Relaxed structures: CaHf on amorphous Al2O3

The learned potential PET-MAD made the oxide and the electrode by melting and quenching. DFT then relaxed the atoms toward forces of 0.1 eV/Å.

A periodic stack of oxide and electrode (Al58Ca19Hf18O87), relaxed in r2SCAN:
182
Lattice="10.5 0 0 0 10.5 0 0 0 26.5796" pbc="T T T"
O 9.242 5.927 0.029
O 0.867 7.019 0.196
Al 1.69 3.193 0.288
Al 4.778 1.576 0.368
O 3.453 2.754 0.356
O 6.595 6.946 0.421
Al 8.527 10.42 0.441
O 8.915 8.57 0.451
O 1.182 1.514 1.014
O 0.283 4.049 1.031
Al 5.2 6.052 1.081
O 2.477 9.39 1.25
Al 0.034 5.786 1.41
O 3.567 6.563 1.423
Al 7.548 8.039 1.429
Al 9.359 2.826 1.604
O 7.138 9.723 1.617
O 9.242 1.001 1.653
O 5.609 1.511 1.933
O 7.817 3.571 2.261
O 5.833 5.193 2.446
Al 0.397 0.988 2.556
O 1.18 6.323 2.721
Al 6.346 0.099 2.862
O 9.41 5.657 2.901
Al 2.051 9.543 2.876
Al 6.414 2.719 3.016
Al 7.674 5.305 2.961
Al 2.847 6.655 3.017
O 7.409 7.238 3.005
O 10.359 2.558 3.225
O 0.232 9.75 3.193
O 2.146 0.759 3.373
O 7.14 1.316 3.892
O 2.75 8.226 3.857
O 3.396 5.301 3.999
Al 5.21 5.07 4.139
Al 0.1 6.203 4.143
O 5.842 9.422 4.133
O 5.157 3.268 4.167
Al 6.69 7.838 4.505
O 7.131 4.855 4.6
Al 0.048 3.094 4.884
O 5.334 6.741 4.879
Al 10.376 9.418 4.92
Al 2.278 0.945 5.11
O 0.771 4.772 5.062
O 0.343 7.676 5.139
O 4.057 1.02 5.42
Al 7.79 1.265 5.542
O 8.947 2.764 5.643
Al 2.537 4.943 5.552
Al 2.246 8.252 5.651
O 1.506 9.905 5.661
Al 5.097 10.09 5.675
O 9.08 10.386 5.689
O 1.165 2.094 5.766
Al 4.776 2.651 5.839
Al 7.657 3.964 6.041
O 7.622 7.924 6.031
O 2.789 6.595 6.268
O 4.027 8.812 6.292
O 6.639 0.069 6.43
O 6.529 2.599 6.356
O 3.666 3.908 6.397
Al 4.54 7.088 6.441
Al 7.984 9.455 7.127
O 7.955 5.052 7.293
Al 7.512 6.74 7.451
O 5.708 6.646 7.612
Ca 10.425 1.226 7.726
Ca 6.461 1.346 8.55
O 8.884 7.022 8.611
Ca 0.69 7.114 8.643
Ca 3.073 10.132 8.831
Ca 3.376 3.619 9.027
Ca 8.676 4.767 9.541
Ca 5.133 7.076 9.69
Hf 8.454 8.473 10.002
Hf 0.665 2.621 10.868
Hf 0.278 10.092 10.931
Hf 8.531 1.613 11.263
Hf 1.331 5.306 11.458
Ca 5.678 9.9 11.606
Hf 2.609 8.06 11.834
Hf 2.69 0.63 11.973
Hf 6.283 3.266 11.954
Hf 4.228 5.508 12.332
Hf 7.077 6.503 12.277
Hf 10.029 7.449 12.724
Hf 9.194 4.327 12.875
Hf 8.451 9.731 13.034
Hf 0.1 1.306 13.496
Ca 2.857 3.171 13.839
Hf 1.804 6.284 14.077
Hf 7.986 2.07 14.22
Hf 1.591 9.377 14.175
Hf 6.258 4.5 14.412
Ca 5.189 0.876 14.736
Ca 4.695 7.794 14.674
Ca 8.361 6.686 15.503
Ca 9.184 10.369 16.43
Ca 10.458 3.665 16.451
Ca 3.901 4.835 16.849
Ca 2.404 0.842 17.059
Ca 1.169 7.593 17.189
Ca 7.059 3.004 17.52
O 4.673 5.33 18.933
O 1.846 6.384 18.973
O 9.714 7.657 19.129
O 5.918 1.998 19.202
O 7.4 4.226 19.619
Al 6.295 5.648 19.579
Al 9.321 4.074 19.818
Al 3.333 6.024 19.814
O 6.707 7.367 19.754
O 7.739 9.841 19.796
Al 6.607 0.598 20.047
Al 0.452 6.786 20
Al 8.347 8.231 20.069
Al 6.109 3.151 20.592
Ca 0.822 1.639 20.74
O 3.93 7.451 20.7
Al 5.426 8.391 20.668
O 5.164 10.185 20.762
O 10.22 5.41 20.909
O 7.085 1.766 21.338
O 9.453 3.054 21.347
O 5.863 4.945 21.336
O 1.173 7.774 21.277
O 2.843 5.249 21.369
O 4.587 2.581 21.731
O 8.834 7.934 21.828
Al 4.279 0.736 21.919
O 2.545 0.706 22.23
Al 2.659 7.037 22.18
O 6.146 7.911 22.186
Al 3.221 3.779 22.291
Al 8.348 2.242 22.427
Al 0.358 4.956 22.514
O 1.439 3.431 22.587
Al 5.768 6.189 22.56
Al 10.462 7.835 22.694
O 3.089 8.624 23.098
O 1.085 6.413 23.228
O 0.339 9.563 23.158
O 4.182 6.388 23.311
Al 7.647 8.061 23.27
O 9.696 1.469 23.376
Al 2.037 9.982 23.377
O 5.156 0.705 23.529
Al 5.398 2.459 23.715
O 7.195 2.625 23.731
O 7.769 9.838 23.707
O 7.017 6.361 23.843
Al 0.367 2.741 23.852
O 4.018 3.615 23.9
O 9.972 4.272 24.035
Al 9.442 10.285 24.018
Al 4.293 7.905 24.181
O 9.374 7.783 24.293
O 5.793 8.565 24.707
Al 6.184 10.261 24.778
O 2.131 10.283 25.16
O 1.204 2.353 25.285
Al 6.635 5.922 25.49
O 5.52 2.599 25.635
Al 7.366 2.57 25.566
O 7.427 4.41 25.567
Al 3.989 3.954 25.659
Al 9.183 4.449 25.651
O 3.356 7.831 25.675
O 9.903 10.498 25.716
O 7.295 0.734 25.898
Al 0.941 0.756 26.047
O 5.012 5.345 26.046
Al 9.835 7.499 25.964
O 2.418 4.795 26.061
O 4.688 10.496 26.211
O 8.992 2.807 26.343
Al 3.253 9.489 26.333
Al 2.514 6.514 26.487

A periodic stack of oxide and electrode (Al58Ca19Hf18O87), relaxed in r2SCAN:
182
Lattice="10.5 0 0 0 10.5 0 0 0 26.81" pbc="T T T"
Al 8.057 6.749 0.142
O 1.953 9.968 0.196
O 2.146 1.965 0.287
O 6.858 2.565 0.37
O 6.434 7.479 0.59
Al 1.968 7.925 0.626
Al 7.982 1.232 0.688
Al 0.037 9.953 0.67
O 3.811 8.142 0.944
O 10.469 3.155 1.129
Al 1.152 4.658 1.291
O 4.873 3.618 1.404
Al 6.685 4.201 1.378
O 2.042 6.298 1.41
O 0.42 8.35 1.522
Al 2.111 0.78 1.561
O 0.534 0.44 2.162
O 10.211 5.318 2.169
O 8.343 0.705 2.262
Al 7.121 7.314 2.338
Al 9.538 3.703 2.481
Al 10.015 7.078 2.473
O 3.348 1.41 2.606
Al 3.696 3.176 2.648
O 7.821 3.697 2.621
O 6.439 5.627 2.576
O 2.311 4.257 2.74
Al 4.29 8.326 2.658
Al 2.353 6.038 3.111
O 6.003 8.512 3.144
Al 9.715 0.838 3.323
O 8.559 7.405 3.473
O 3.874 6.802 3.575
O 3.513 9.572 3.689
O 9.852 2.61 3.858
O 0.943 6.791 3.868
Al 7.191 4.755 4.037
Al 3.988 0.891 4.223
O 4.225 2.863 4.318
O 5.721 0.525 4.749
O 9.782 10.297 4.652
O 8.827 5.119 4.843
Al 6.169 9.278 4.798
O 7.21 3.199 5.117
O 6.574 6.174 5.071
Al 4.874 6.617 5.105
Al 9.015 3.382 5.248
Al 8.247 6.963 5.191
Al 3.211 9.167 5.471
Al 0.812 6.913 5.62
O 4.828 8.345 5.629
O 7.594 8.733 5.632
O 3.225 0.43 5.817
Al 6.331 1.855 5.864
Al 3.873 3.654 5.877
O 4 5.384 5.975
Al 9.246 9.405 5.989
O 9.735 7.595 6.077
O 2.129 7.981 6.111
O 2.407 2.978 6.602
O 0.919 5.442 6.606
O 9.867 2.819 6.665
O 4.955 2.563 6.791
O 7.386 1.129 7.027
Al 0.888 3.716 7.116
Al 3.318 1.457 7.426
O 9.676 10.278 7.445
Al 9.016 1.439 7.741
Ca 3.029 6.627 7.851
Ca 9.954 6.003 8.453
O 0.654 3.955 8.835
Ca 6.635 10.292 8.888
Ca 5.719 3.258 9.03
Ca 0.713 9.963 9.101
Hf 3.61 0.918 10.25
Hf 2.182 3.634 10.192
Ca 6.769 6.727 10.154
Ca 9.556 3.053 10.483
Hf 3.819 8.551 10.633
Hf 1.274 6.839 10.973
Hf 3.771 5.957 12.033
Hf 6.992 1.813 12.149
Hf 4.319 3.035 12.118
Ca 9.157 9.245 12.153
Hf 1.607 1.449 12.336
Hf 9.456 5.75 12.449
Hf 6.751 4.875 12.798
Hf 1.394 4.349 12.94
Hf 4.598 0.313 13.124
Hf 5.537 7.979 13.096
Hf 2.497 8.619 13.073
Hf 9.122 3.18 13.945
Hf 5.965 2.879 14.621
Hf 4.742 5.778 14.948
Ca 7.298 10.364 15.082
Ca 1.269 6.521 15.388
Hf 3.987 8.966 15.425
Ca 2.832 2.426 15.481
Ca 8.003 6.228 15.538
Ca 0.58 10.368 15.529
Ca 10.045 3.429 17.524
Ca 6.097 1.985 17.936
Ca 3.569 4.838 18.141
Ca 5.871 8.214 18.079
Ca 2.296 8.466 18.397
Al 2.134 1.216 18.55
O 4.002 1.322 19.061
O 6.43 10.452 19.212
O 1.388 10.234 19.334
O 7.485 8.085 19.728
Al 4.85 0.04 19.93
O 9.935 3.349 19.926
O 4.16 8.96 19.861
O 9.185 0.536 19.994
Al 8.465 2.307 19.978
Al 7.83 9.817 20.081
O 2 2.168 20.193
O 4.456 3.858 20.154
Al 0.146 10.172 20.528
Al 3.71 2.318 20.645
O 5.133 6.672 20.672
Ca 0.344 6.389 20.842
Al 6.945 6.888 20.841
Al 0.847 3.233 20.912
O 9.908 8.629 21.097
Al 5.244 4.975 21.19
O 7.02 5.095 21.156
O 1.776 4.682 21.34
Al 3.963 7.913 21.253
O 4.713 0.941 21.449
O 2.208 7.787 21.515
O 7.951 2.503 21.902
O 7.7 10.048 21.854
O 0.817 10.451 22.234
Al 7.984 4.247 22.391
O 7.455 7.415 22.413
O 3.495 2.776 22.499
O 0.456 2.711 22.596
O 9.562 5.012 22.559
Al 8.745 8.662 22.593
Al 2.898 4.428 22.68
Al 1.206 8.716 22.68
Al 7.662 1.016 22.844
O 4.537 5.156 22.84
O 4.834 8.468 22.763
Al 4.543 1.502 23.122
Al 0.337 1.176 23.428
O 10.238 8.012 23.457
Al 0.184 4.168 23.593
Al 6.414 8.027 23.754
O 9.134 0.779 23.876
O 6.143 1.046 23.867
O 7.198 4.453 23.985
O 1.78 4.944 23.956
Al 3.792 9.181 24.005
O 2.184 8.753 24.091
O 3.603 0.447 24.18
O 7.804 9.073 24.217
Al 5.388 5.111 24.516
O 1.2 1.514 24.916
O 6.119 6.722 24.868
O 9.835 3.653 25.089
O 4.863 3.589 25.213
Al 10.324 7.61 25.175
Al 8.392 4.719 25.285
O 5.061 9.008 25.272
Al 8.719 10.245 25.325
Al 5.731 0.176 25.469
O 9.062 6.401 25.464
Al 2.273 5.625 25.562
O 3.942 6.128 25.659
Al 2.681 0.859 25.771
O 1.339 7.107 25.916
O 9.876 9.089 26.004
O 7.251 0.093 26.305
Al 0.545 2.65 26.316
Al 5.009 7.436 26.338
O 4.513 1.069 26.406
O 1.559 4.314 26.44
O 9.603 0.938 26.641
Al 5.13 2.712 26.668
O 7.49 5.006 26.792

A periodic stack of oxide and electrode (Al58Ca19Hf18O87), relaxed in r2SCAN:
182
Lattice="10.5 0 0 0 10.5 0 0 0 27.0817" pbc="T T T"
O 8.412 8.643 0.027
O 6.288 0.425 0.23
O 0.758 1.415 0.368
O 8.389 2.452 0.533
O 5.789 7.797 0.464
Al 6.772 9.225 0.64
Al 6.553 6.244 0.665
Al 9.502 7.465 0.808
Al 2.405 1.628 1.117
Al 3.521 6.453 1.196
Al 9.946 2.179 1.341
O 5.033 5.361 1.3
Al 1.971 9.076 1.422
Al 7.24 1.331 1.606
O 8.054 6.671 1.694
O 0.515 8.026 1.718
O 3.127 3.035 1.877
O 6.042 2.531 2.084
O 2.174 0.195 2.216
Al 4.809 3.722 2.228
O 2.267 5.6 2.21
O 3.256 8.044 2.214
O 7.104 9.907 2.267
O 0.322 3.289 2.416
O 8.969 1.185 2.471
Al 1.124 6.742 2.933
Al 2.279 3.884 3.218
O 10.115 5.949 3.205
Al 8.416 6.3 3.359
Al 10.057 4.116 3.834
O 4.09 4.375 3.752
Al 7.043 9.327 3.893
Al 1.956 0.549 3.951
Al 3.558 8.234 4.039
O 8.254 4.681 4.111
Al 9.291 1.024 4.157
O 2.486 2.174 4.302
O 7.983 7.75 4.325
O 5.435 8.769 4.337
O 1.731 7.591 4.372
O 1.196 4.524 4.55
O 0.305 0.099 4.588
O 3.047 9.872 4.694
O 7.736 0.312 4.833
O 9.744 2.577 4.854
Al 4.423 5.165 5.301
O 4.086 6.959 5.33
O 5.263 1.997 5.505
Al 3.6 2.377 5.713
Al 7.615 4.589 5.796
O 6.014 5.149 5.898
Al 6.802 1.453 5.995
Al 1.111 7.588 6.045
Al 5.391 8.044 5.976
Al 8.38 7.436 6.095
O 9.924 8.317 6.182
O 3.286 4.095 6.256
Al 1.558 4.564 6.277
Al 0.082 9.981 6.287
O 7.84 2.931 6.515
Al 3.12 10.094 6.466
O 8.689 5.779 6.579
Al 9.658 2.495 6.672
O 2.896 1.249 6.912
O 6.887 7.926 6.855
O 1.632 9.173 6.854
O 1.287 6.157 6.965
O 4.596 9.313 6.956
O 9.777 0.772 7.095
O 0.417 3.587 7.18
O 6.727 0.771 7.61
Al 5.46 10.23 8.341
Ca 10.078 5.31 8.529
Ca 6.523 2.83 8.879
Ca 8.625 0.194 9.106
Ca 6.529 7.319 9.121
Ca 2.529 1.793 9.262
Ca 2.087 8.602 9.75
Ca 3.382 5.226 10.714
Hf 5.505 10.042 11.022
Hf 9.904 2.753 11.262
Ca 7.339 4.944 11.792
Hf 4.79 2.176 11.925
Hf 7.966 8.656 12.108
Hf 0.111 5.572 12.213
Hf 10.445 10.289 12.304
Hf 5.106 7.554 12.437
Hf 2.868 0.152 12.496
Hf 2.068 3.101 12.645
Hf 7.756 1.41 12.794
Hf 1.935 7.779 12.878
Hf 5.653 10.1 13.925
Hf 10.438 2.053 14.167
Ca 4.854 4.637 14.341
Hf 7.017 7.404 14.497
Hf 10.023 7.457 14.528
Hf 1.518 5.216 14.791
Hf 8.596 9.922 14.837
Ca 8.736 4.58 14.943
Hf 1.245 9.913 14.881
Ca 3.848 7.788 15.534
Ca 3.077 2.035 15.742
Ca 7.004 2.094 16.277
Ca 10.227 1.159 17.467
Ca 8.017 7.45 17.655
Ca 5.342 9.862 17.719
Ca 1.309 7.955 17.758
Ca 10.427 4.67 18.266
Ca 4.675 5.81 18.612
Al 8.239 10.251 19.44
O 9.851 0.532 19.622
Al 8.065 2.598 19.551
O 9.331 6.347 19.618
O 0.498 8.66 19.737
O 6.67 6.519 19.899
O 3.189 6.972 20.109
O 6.867 3.871 20.21
O 2.562 10.306 20.175
O 4.66 1.712 20.335
O 1.456 2.279 20.345
O 5.232 9.284 20.325
O 7.339 1.05 20.418
O 9.38 3.701 20.386
O 3.933 4.416 20.369
Al 8.004 5.327 20.434
Al 0.732 10.296 20.388
Al 3.389 8.709 20.474
Al 9.745 7.812 20.58
Al 2.935 1.468 20.735
Al 6.557 8.05 20.727
O 8.218 8.78 20.704
Al 5.265 3.378 20.765
Al 5.781 0.444 20.947
Al 2.871 5.568 21.18
Al 0.405 3.327 21.26
O 1.098 5.04 21.528
O 8.474 5.888 22.143
O 0.117 7.637 22.186
O 3.03 8.449 22.229
O 0.732 10.289 22.177
O 6.046 7.691 22.441
O 2.958 1.509 22.527
O 5.344 3.162 22.509
Al 10.315 5.955 22.538
O 5.45 0.311 22.636
O 3.755 5.785 22.784
O 0.337 2.707 22.927
Al 4.301 7.474 23.072
Al 1.373 8.746 23.074
Al 1.391 1.068 23.286
Al 7.253 6.62 23.349
Al 4.516 1.786 23.402
Al 4.834 4.508 23.586
O 6.133 5.522 24.028
O 10.486 5.405 24.178
Al 5.552 9.858 24.177
O 3.84 3.284 24.408
O 1.913 10.023 24.352
O 1.683 7.5 24.484
Al 0.205 3.55 24.555
O 8.42 7.16 24.601
O 4.363 8.486 24.551
O 7.086 9.509 24.763
O 4.771 0.772 24.879
O 1.273 1.871 24.981
O 9.115 3.8 25.337
Al 8.576 8.916 25.321
O 9.973 9.93 25.338
Al 9.017 5.673 25.492
Al 2.785 8.513 25.489
Al 2.654 2.923 25.606
O 1.575 4.316 25.676
Al 1.332 6.145 25.669
Al 0.921 0.2 25.878
O 6.147 2.924 25.981
Al 5.254 1.53 26.383
Al 7.689 3.498 26.381
O 7.576 5.298 26.62
O 10.242 6.44 26.597
O 2.747 6.898 26.687
O 3.464 1.854 26.786
O 2.097 9.561 26.815

A periodic stack of oxide and electrode (Al58Ca19Hf18O87), relaxed in r2SCAN:
182
Lattice="10.5 0 0 0 10.5 0 0 0 26.9746" pbc="T T T"
O 8.573 5.526 0.044
O 7.537 2.867 0.066
O 8.065 0.235 0.387
O 4.878 3.346 0.451
Al 4.531 5.174 0.463
O 5.543 6.589 0.746
Al 7.403 6.833 0.681
O 3.327 8.535 0.705
O 2.805 5.221 0.941
Al 5.173 8.401 1.134
O 3.967 0.775 1.304
O 0.358 6.296 1.321
Al 1.81 7.522 1.251
Al 0.15 2.102 1.432
Al 6.364 3.03 1.381
O 7.05 8.524 1.399
Al 2.415 10.229 1.389
O 0.952 3.527 1.848
O 1.478 1.09 2.039
Al 7.9 0.624 2.05
O 6.363 1.492 2.244
O 8.124 6.566 2.317
O 1.35 9.043 2.254
O 9.252 1.733 2.433
O 6.285 4.395 2.374
Al 1.71 4.995 2.479
Al 9.777 6.28 2.748
O 4.939 9.311 2.726
Al 4.906 0.644 2.874
O 2.343 6.734 2.874
Al 8.015 8.289 3.052
Al 2.105 2.283 3.234
O 8.259 10.044 3.308
O 2.765 3.902 3.498
O 9.738 7.841 3.578
O 0.234 5.249 3.772
O 3.62 1.395 3.853
Al 0.579 8.887 3.88
Al 5.926 4.793 3.986
Al 9.659 1.139 4.077
O 4.495 5.743 4.302
O 0.759 2.019 4.391
O 6.878 7.931 4.428
Al 5.499 8.989 4.388
Al 3.114 6.851 4.452
O 5.763 0.235 4.678
O 10.345 10.175 4.85
O 5.232 3.466 5.098
Al 3.543 4.279 5.069
O 4.104 8.23 5.145
O 8.463 1.778 5.239
O 7.121 5.272 5.177
O 1.609 8.279 5.232
Al 0.585 5.239 5.493
O 2.348 5.593 5.549
Al 4.213 1.579 5.614
Al 6.98 0.888 5.906
O 2.877 2.84 6.039
Al 7.092 6.886 5.958
Al 1.169 2.345 6.084
Al 2.991 9.067 6.228
O 0.067 3.761 6.309
O 3.254 0.238 6.416
Al 6.46 4.093 6.573
O 10.429 6.375 6.626
Al 9.771 10.312 6.552
O 5.604 1.537 6.846
Al 9.042 2.75 6.798
O 8.02 10.304 6.817
Al 0.833 7.793 6.927
O 0.023 1.352 7.028
O 2.468 8.079 7.617
O 10.309 9.027 7.572
Ca 4.58 6.787 8.223
Ca 9.45 5.228 8.356
Ca 4.359 0.529 8.476
Ca 7.846 8.789 8.475
O 9.118 2.99 8.571
Ca 7.023 2.631 9.273
Ca 10.444 1.629 9.762
Ca 1.981 8.592 9.944
Ca 3.474 4.024 10.628
Hf 5.315 8.832 10.902
Ca 6.849 5.877 11.421
Ca 0.316 5.201 11.806
Hf 4.035 0.767 11.9
Ca 9.304 8.333 11.948
Hf 7.101 0.417 12.067
Hf 8.674 2.77 12.525
Hf 3.359 6.923 12.611
Hf 1.562 2.156 12.771
Hf 5.615 3.352 13.244
Hf 2.034 9.489 13.473
Hf 9.765 0.507 13.636
Hf 5.127 9.268 13.776
Hf 3.034 4.529 14.431
Hf 5.652 6.213 14.443
Hf 8.053 4.602 14.546
Hf 0.758 6.779 14.512
Hf 3.739 1.398 14.822
Hf 7.121 1.501 14.971
Ca 8.261 8.587 15.263
Hf 3.291 7.455 15.429
Ca 0.182 2.932 15.759
Hf 5.421 3.802 16.049
Ca 1.011 9.715 16.531
Ca 5.128 9.52 17.07
Ca 8.083 5.811 17.721
Ca 3.283 2.021 18.209
Ca 1.961 5.965 18.189
Ca 8.425 0.202 18.824
O 10.246 6.314 18.798
Al 10.069 8.139 19.084
O 2.664 0.734 20.004
O 8.052 5.323 20.021
O 10.326 0.829 20.063
O 8.566 8.507 20.051
Al 9.774 5.385 20.206
O 1.022 8.553 20.277
O 7.874 2.018 20.428
Al 1.201 10.317 20.39
O 10.381 3.723 20.741
O 2.054 5.739 20.804
Al 9.537 2.102 20.947
O 4.793 2.446 20.916
O 6.104 7.166 21.227
Al 3.316 1.578 21.363
Al 6.511 2.483 21.364
Al 7.07 5.647 21.391
O 10.285 6.512 21.445
Al 1.513 7.315 21.52
Al 7.665 8.158 21.497
Al 1.35 4.357 21.656
O 6.235 4.203 21.802
O 2.63 3.165 21.852
O 3.306 8.138 22
Al 4.358 3.903 22.076
O 1.504 10.418 22.233
Al 4.74 7.132 22.412
O 9.37 1.234 22.614
O 4.097 5.513 22.722
O 8.077 6.587 22.672
O 7.554 9.381 22.653
O 3.924 0.642 22.784
O 6.513 1.556 22.925
Al 3.016 9.624 22.895
O 0.408 4.699 23.17
Al 10.025 6.363 23.178
Al 7.84 0.436 23.263
Al 0.363 0.678 23.35
O 0.901 7.608 23.348
O 4.688 3.342 23.79
Al 4.983 1.623 23.89
O 5.641 6.974 23.958
O 0.926 2.109 24.261
Al 4.996 5.163 24.348
Al 0.073 3.658 24.536
Al 7.413 6.747 24.497
O 2.977 9.055 24.576
O 9.337 6.324 24.798
O 0.474 10.168 24.777
Al 1.228 8.524 24.866
O 7.816 0.338 25.027
O 8.959 3.141 25.031
O 6.715 5.077 25.05
O 4.503 0.984 25.473
O 3.865 5.131 25.726
Al 1.219 1.202 25.81
O 0.707 4.703 25.871
Al 7.946 4.248 25.969
O 7.577 7.81 25.974
Al 3.813 9.746 26.007
Al 8.537 1.563 26.174
O 2.406 2.611 26.393
Al 2.338 4.383 26.4
Al 10.247 6.174 26.443
O 0.975 7.589 26.351
Al 7.22 9.515 26.371
O 2.263 0.022 26.602
O 5.441 9.344 26.565
O 10.271 1.621 26.762
Al 3.943 1.917 26.902

A periodic stack of oxide and electrode (Al58Ca19Hf18O87), relaxed in r2SCAN:
182
Lattice="10.5 0 0 0 10.5 0 0 0 25.5105" pbc="T T T"
O 7.587 8.285 0.2
Al 9.922 3.228 0.46
O 1.939 5.747 0.48
O 6.978 5.444 0.632
Al 0.307 6.25 0.651
O 1.163 3.129 1.159
O 4.167 4.522 1.225
O 2.874 9.236 1.229
O 9.099 1.788 1.337
O 6.296 2.828 1.338
O 9.864 4.876 1.345
O 6.647 0.058 1.473
Al 4.922 9.966 1.452
Al 10.079 0.267 1.588
Al 7.404 1.558 1.93
Al 2.77 5.332 1.937
O 0.457 7.532 1.922
O 5.549 8.339 1.851
Al 7.336 8.935 2.071
O 3.308 2.034 2.227
Al 4.723 3.087 2.181
O 1.068 0.819 2.296
Al 7.196 5.713 2.338
O 9.139 9.452 2.327
Al 2.01 8.241 2.366
O 7.961 7.259 2.626
O 3.124 6.916 2.697
Al 1.627 2.638 2.855
Al 9.668 4.512 3.083
Al 4.779 7.374 3.054
Al 9.585 7.759 3.09
O 4.372 10.373 3.148
Al 2.659 0.431 3.155
O 7.92 4.327 3.171
O 5.671 5.897 3.223
O 2.305 4.436 3.428
O 7.524 1.645 3.689
O 0.049 3.116 3.663
O 1.853 9.338 3.732
O 5.351 3.328 3.835
O 9.937 6.008 3.859
O 6.957 9.55 3.974
O 2.129 1.54 4.494
Al 7.244 3.248 4.486
Al 5.238 4.889 4.592
O 4.807 8.077 4.642
Al 5.278 9.795 4.594
O 9.781 0.414 4.801
O 10.051 8.242 4.759
Al 7.902 0.257 4.9
Al 0.58 9.647 4.952
Al 10.063 2.159 5.076
Al 2.307 4.996 5.175
O 3.935 5.736 5.417
Al 10.002 6.606 5.502
O 8.637 3.027 5.577
O 6.552 4.56 5.677
O 1.048 5.919 6.062
O 4.49 10.229 6.098
Al 4.552 7.285 6.184
Al 2.278 1.933 6.268
O 2.62 3.676 6.272
O 1.348 9.542 6.515
O 0.48 2.162 6.563
O 8.685 6.534 6.614
Al 7.243 5.541 7.107
O 5.933 6.833 7.153
Al 3.053 9.848 7.174
O 3.455 8.024 7.292
Ca 8.027 2.61 7.713
Ca 4.346 3.992 7.798
Ca 0.698 4.128 7.783
Ca 5.713 0.41 7.879
Ca 0.094 0.357 7.972
Ca 1.479 7.47 8.112
Ca 8.206 8.005 8.424
Ca 4.879 7.228 9.288
Hf 2.738 1.306 9.651
Hf 7.709 4.597 10.062
Hf 5.293 2.723 10.686
Hf 10.346 2.952 10.697
Hf 2.806 4.452 10.834
Hf 7.918 1.596 11.064
Hf 2.697 8.883 11.16
Hf 0.254 10.381 11.167
Hf 5.237 10.416 11.151
Ca 10.467 6.431 11.404
Hf 5.559 5.42 12.033
Ca 7.578 8.289 12.374
Hf 2.758 0.905 12.597
Hf 8.259 3.952 12.95
Hf 1.037 3.524 13.1
Hf 2.917 6.357 13.217
Hf 6.065 1.647 13.524
Hf 3.878 3.618 13.479
Hf 4.377 8.978 13.584
Hf 1.367 8.943 13.719
Ca 9.533 0.945 14.031
Ca 5.747 5.934 15.206
Ca 9.41 6.839 15.686
Ca 3.225 0.973 15.835
Ca 6.804 9.676 16.169
Ca 0.892 3.915 16.404
Ca 2.658 7.764 16.683
Ca 7.402 3.01 17.077
Ca 10.115 10.275 17.875
O 1.929 3.771 18.379
O 3.766 8.318 18.5
O 8.337 1.552 18.559
Al 2.057 1.996 18.694
Al 8.84 5.128 18.706
O 6.809 9.656 18.718
O 7.039 4.612 18.788
Al 7.969 8.01 19.088
Al 5.329 8.743 19.114
O 6.2 7.214 19.203
Al 2.3 5.173 19.323
O 1.728 6.91 19.358
O 9.691 8.635 19.417
O 9.65 3.678 19.466
Al 7.166 0.714 19.566
O 0.501 1.124 19.565
Al 5.804 5.544 19.612
O 4.029 5.266 19.774
Al 9.476 2.006 20.054
Al 3.075 8.065 20.139
O 9.636 5.949 20.182
Al 0.158 7.367 20.152
O 5.761 1.426 20.253
O 2.77 1.616 20.435
O 4.615 9.264 20.628
O 8.522 0.519 20.776
O 1.896 9.259 20.77
Al 1.462 0.507 20.927
Al 10.394 4.436 21.028
O 1.716 4.704 20.96
O 7.648 8.231 21.04
Al 4.362 1.902 21.133
O 6.18 5.618 21.422
O 10.163 2.714 21.634
O 3.31 7.035 21.608
Al 3.333 5.125 21.655
O 4.506 3.558 21.784
Al 8.329 9.657 21.894
O 0.332 7.44 21.993
Al 6.691 7.183 22.092
Al 5.228 9.791 22.166
O 7.495 3.068 22.356
Al 6.095 4.128 22.41
Al 1.383 8.782 22.439
O 0.813 0.015 22.538
O 4.346 0.815 22.647
O 6.828 10.378 22.586
O 9.772 4.965 22.705
O 5.378 8.147 22.861
Al 9.518 6.698 23.122
Al 7.334 1.468 23.157
Al 9.317 3.209 23.176
O 9.126 8.831 23.207
O 3.333 5.451 23.416
Al 3.869 7.22 23.394
O 8.998 1.265 23.513
O 7.641 6.651 23.49
O 2.618 8.606 23.77
Al 0.115 0.771 24.037
O 5.771 4.435 24.124
Al 4.604 1.53 24.304
O 6.278 1.97 24.443
O 0.342 2.653 24.405
O 3.555 2.924 24.718
O 1.851 0.739 24.821
O 10.037 7.097 24.832
O 8.555 3.585 24.856
Al 4.175 4.89 24.882
O 4.843 6.723 24.908
Al 9.117 8.69 24.944
Al 6.657 6.849 25.057
Al 2.803 9.81 25.104
O 4.414 0.063 25.314
Al 1.954 2.457 25.259
Al 6.859 3.697 25.324
O 10.115 10.099 25.407
